Relaxed structures: Al3Sc(111) on BeO(10−10) (wurtzite structure)

The metal film is strained to fit the substrate, and the learned potential PET-MAD placed it. DFT then relaxed the substrate's upper half and the film's two nearest planes, with the rest of the film rigid.

The substrate's slab alone (96 Be and 96 O atoms), relaxed in r2SCAN+rVV10:
192
Lattice="-5.3734 0 0 -2.6867 -26.1746 0 0 0 28.3408" pbc="T T F"
O -5.374 -24.122 5.5
O -2.688 -24.122 5.5
O -5.374 -19.759 5.5
O -2.688 -19.759 5.5
O -5.374 -15.397 5.5
O -2.688 -15.397 5.5
O -5.374 -11.034 5.5
O -2.688 -11.034 5.5
O -5.374 -6.672 5.5
O -2.688 -6.672 5.5
O -5.374 -2.309 5.5
O -2.688 -2.309 5.5
Be -5.374 -22.654 5.75
Be -2.687 -22.654 5.75
Be -5.374 -18.292 5.75
Be -2.687 -18.292 5.75
Be -5.374 -13.929 5.75
Be -2.687 -13.929 5.75
Be -5.374 -9.567 5.75
Be -2.687 -9.567 5.75
Be -5.374 -5.204 5.75
Be -2.687 -5.204 5.75
Be -5.374 -0.842 5.75
Be -2.687 -0.842 5.75
Be -6.717 -24.68 6.079
Be -4.031 -24.68 6.079
Be -6.717 -20.317 6.079
Be -4.031 -20.317 6.079
Be -6.717 -15.955 6.079
Be -4.031 -15.955 6.079
Be -4.031 -11.592 6.079
Be -1.344 -11.592 6.079
Be -4.031 -7.23 6.079
Be -1.344 -7.23 6.079
Be -4.031 -2.868 6.079
Be -1.344 -2.868 6.079
O -6.718 -21.964 6.15
O -4.031 -21.964 6.15
O -6.718 -17.601 6.15
O -4.031 -17.601 6.15
O -6.718 -13.239 6.15
O -4.031 -13.239 6.15
O -4.031 -8.876 6.15
O -1.344 -8.876 6.15
O -4.031 -4.514 6.15
O -1.344 -4.514 6.15
O -4.031 -0.151 6.15
O -1.344 -0.151 6.15
Be -6.717 -26.129 7.84
Be -4.03 -26.129 7.84
O -6.717 -24.521 7.819
O -4.03 -24.521 7.819
Be -6.717 -21.766 7.84
Be -4.03 -21.766 7.84
O -6.717 -20.159 7.819
O -4.03 -20.159 7.819
Be -6.717 -17.404 7.84
Be -4.03 -17.404 7.84
O -6.717 -15.796 7.819
O -4.03 -15.796 7.819
Be -4.03 -13.042 7.84
Be -1.344 -13.042 7.84
O -4.03 -11.434 7.819
O -1.343 -11.434 7.819
Be -4.03 -8.679 7.84
Be -1.344 -8.679 7.84
O -4.03 -7.072 7.819
O -1.343 -7.072 7.819
Be -4.03 -4.317 7.84
Be -1.344 -4.317 7.84
O -4.03 -2.709 7.819
O -1.343 -2.709 7.819
Be -5.373 -23.988 8.544
Be -2.687 -23.988 8.544
O -5.373 -22.341 8.544
O -2.687 -22.341 8.544
Be -5.373 -19.626 8.544
Be -2.687 -19.626 8.544
O -5.373 -17.978 8.544
O -2.687 -17.978 8.544
Be -5.373 -15.263 8.544
Be -2.687 -15.263 8.544
O -5.373 -13.616 8.544
O -2.687 -13.616 8.544
Be -5.373 -10.901 8.544
Be -2.687 -10.901 8.544
O -5.373 -9.253 8.544
O -2.687 -9.253 8.544
Be -5.373 -6.539 8.544
Be -2.687 -6.539 8.544
O -5.373 -4.891 8.544
O -2.687 -4.891 8.544
Be -5.373 -2.176 8.544
Be -2.687 -2.176 8.544
O -5.373 -0.528 8.544
O -2.687 -0.528 8.544
Be -5.376 -26.17 10.136
Be -2.689 -26.17 10.136
O -5.376 -24.524 10.136
O -2.689 -24.524 10.136
Be -5.376 -21.808 10.136
Be -2.689 -21.808 10.136
O -5.376 -20.161 10.136
O -2.689 -20.161 10.136
Be -5.376 -17.445 10.136
Be -2.689 -17.445 10.136
O -5.376 -15.799 10.136
O -2.689 -15.799 10.136
Be -5.376 -13.083 10.136
Be -2.689 -13.083 10.136
O -5.376 -11.436 10.136
O -2.689 -11.436 10.136
Be -5.376 -8.72 10.136
Be -2.689 -8.72 10.136
O -5.376 -7.074 10.136
O -2.689 -7.074 10.136
Be -5.376 -4.358 10.136
Be -2.689 -4.358 10.136
O -5.376 -2.712 10.136
O -2.689 -2.712 10.136
Be -6.72 -23.95 10.828
Be -4.033 -23.95 10.828
O -6.719 -22.343 10.846
O -4.033 -22.343 10.846
Be -6.72 -19.587 10.828
Be -4.033 -19.587 10.828
O -6.719 -17.981 10.846
O -4.033 -17.981 10.846
Be -6.72 -15.225 10.828
Be -4.033 -15.225 10.828
O -6.719 -13.618 10.846
O -4.033 -13.618 10.846
Be -4.033 -10.862 10.828
Be -1.346 -10.862 10.828
O -4.033 -9.256 10.846
O -1.346 -9.256 10.846
Be -4.033 -6.5 10.828
Be -1.346 -6.5 10.828
O -4.033 -4.894 10.846
O -1.346 -4.894 10.846
Be -4.033 -2.138 10.828
Be -1.346 -2.138 10.828
O -4.033 -0.531 10.846
O -1.346 -0.531 10.846
O -6.72 -24.148 12.523
O -4.034 -24.148 12.523
O -6.72 -19.785 12.523
O -4.034 -19.785 12.523
O -6.72 -15.423 12.523
O -4.034 -15.423 12.523
O -4.034 -11.061 12.523
O -1.347 -11.061 12.523
O -4.034 -6.698 12.523
O -1.347 -6.698 12.523
O -4.034 -2.336 12.523
O -1.347 -2.336 12.523
Be -6.72 -22.504 12.601
Be -4.034 -22.504 12.601
Be -6.721 -18.141 12.601
Be -4.034 -18.141 12.601
Be -6.721 -13.779 12.601
Be -4.034 -13.779 12.601
Be -4.034 -9.416 12.601
Be -1.347 -9.416 12.601
Be -4.034 -5.054 12.601
Be -1.347 -5.054 12.601
Be -4.034 -0.691 12.601
Be -1.347 -0.692 12.601
Be -5.377 -24.839 12.917
Be -2.69 -24.839 12.917
Be -5.377 -20.477 12.917
Be -2.69 -20.477 12.917
Be -5.377 -16.114 12.917
Be -2.69 -16.114 12.917
Be -5.377 -11.752 12.917
Be -2.69 -11.752 12.917
Be -5.377 -7.39 12.917
Be -2.69 -7.39 12.917
Be -5.377 -3.027 12.917
Be -2.69 -3.027 12.917
O -5.377 -21.943 13.167
O -2.69 -21.943 13.167
O -5.377 -17.58 13.167
O -2.69 -17.58 13.167
O -5.377 -13.218 13.167
O -2.69 -13.218 13.167
O -5.377 -8.855 13.167
O -2.69 -8.855 13.167
O -5.377 -4.493 13.167
O -2.69 -4.493 13.167
O -5.377 -0.131 13.167
O -2.69 -0.13 13.167

The strained film alone (60 Al and 20 Sc atoms), relaxed in r2SCAN+rVV10:
80
Lattice="-5.3734 0 0 -2.6867 -26.1746 0 0 0 28.3408" pbc="T T F"
Al -6.093 -21.61 15.143
Al -3.398 -21.607 15.142
Al -6.085 -16.372 15.142
Al -3.406 -16.375 15.143
Al -6.093 -11.14 15.143
Al -3.398 -11.137 15.142
Al -3.406 -5.905 15.143
Al -0.711 -5.902 15.142
Al -3.398 -0.667 15.142
Al -0.719 -0.67 15.143
Al -7.431 -24.099 15.249
Al -4.744 -18.864 15.249
Al -2.057 -13.63 15.249
Al -4.744 -8.395 15.249
Al -2.057 -3.16 15.249
Sc -4.744 -24.22 15.307
Sc -2.057 -18.985 15.307
Sc -4.744 -13.75 15.307
Sc -2.057 -8.515 15.307
Sc -4.744 -3.28 15.307
Al -4.745 -25.962 17.61
Al -6.096 -23.259 17.618
Al -3.392 -23.26 17.618
Al -7.431 -20.727 17.61
Al -6.079 -18.025 17.618
Al -3.41 -18.024 17.618
Al -4.745 -15.493 17.61
Al -6.096 -12.789 17.618
Al -3.392 -12.79 17.618
Al -2.058 -10.258 17.61
Al -6.079 -7.555 17.618
Al -3.41 -7.554 17.618
Al -4.745 -5.023 17.61
Al -3.392 -2.32 17.618
Al -0.723 -2.319 17.618
Sc -7.431 -25.887 17.663
Sc -4.745 -20.653 17.663
Sc -2.058 -15.418 17.663
Sc -4.745 -10.183 17.663
Sc -2.058 -4.948 17.663
Al -6.088 -25.012 20.022
Al -3.401 -25.012 20.022
Sc -7.431 -22.395 20.022
Al -4.744 -22.395 20.022
Al -6.088 -19.777 20.022
Al -3.401 -19.777 20.022
Sc -4.744 -17.16 20.022
Al -2.057 -17.16 20.022
Al -6.088 -14.542 20.022
Al -3.401 -14.542 20.022
Al -4.744 -11.925 20.022
Sc -2.057 -11.925 20.022
Al -6.088 -9.307 20.022
Al -3.401 -9.307 20.022
Sc -4.744 -6.69 20.022
Al -2.057 -6.69 20.022
Al -3.401 -4.072 20.022
Al -0.714 -4.072 20.022
Al -4.744 -1.455 20.022
Sc -2.057 -1.455 20.022
Al -7.431 -24.14 22.377
Sc -4.744 -24.14 22.377
Al -6.088 -21.522 22.377
Al -3.401 -21.522 22.377
Al -4.744 -18.905 22.377
Sc -2.057 -18.905 22.377
Al -6.088 -16.287 22.377
Al -3.401 -16.287 22.377
Sc -4.744 -13.67 22.377
Al -2.057 -13.67 22.377
Al -6.088 -11.052 22.377
Al -3.401 -11.052 22.377
Al -4.744 -8.435 22.377
Sc -2.057 -8.435 22.377
Al -3.401 -5.817 22.377
Al -0.714 -5.817 22.377
Sc -4.744 -3.2 22.377
Al -2.057 -3.2 22.377
Al -3.401 -0.583 22.377
Al -0.714 -0.583 22.377
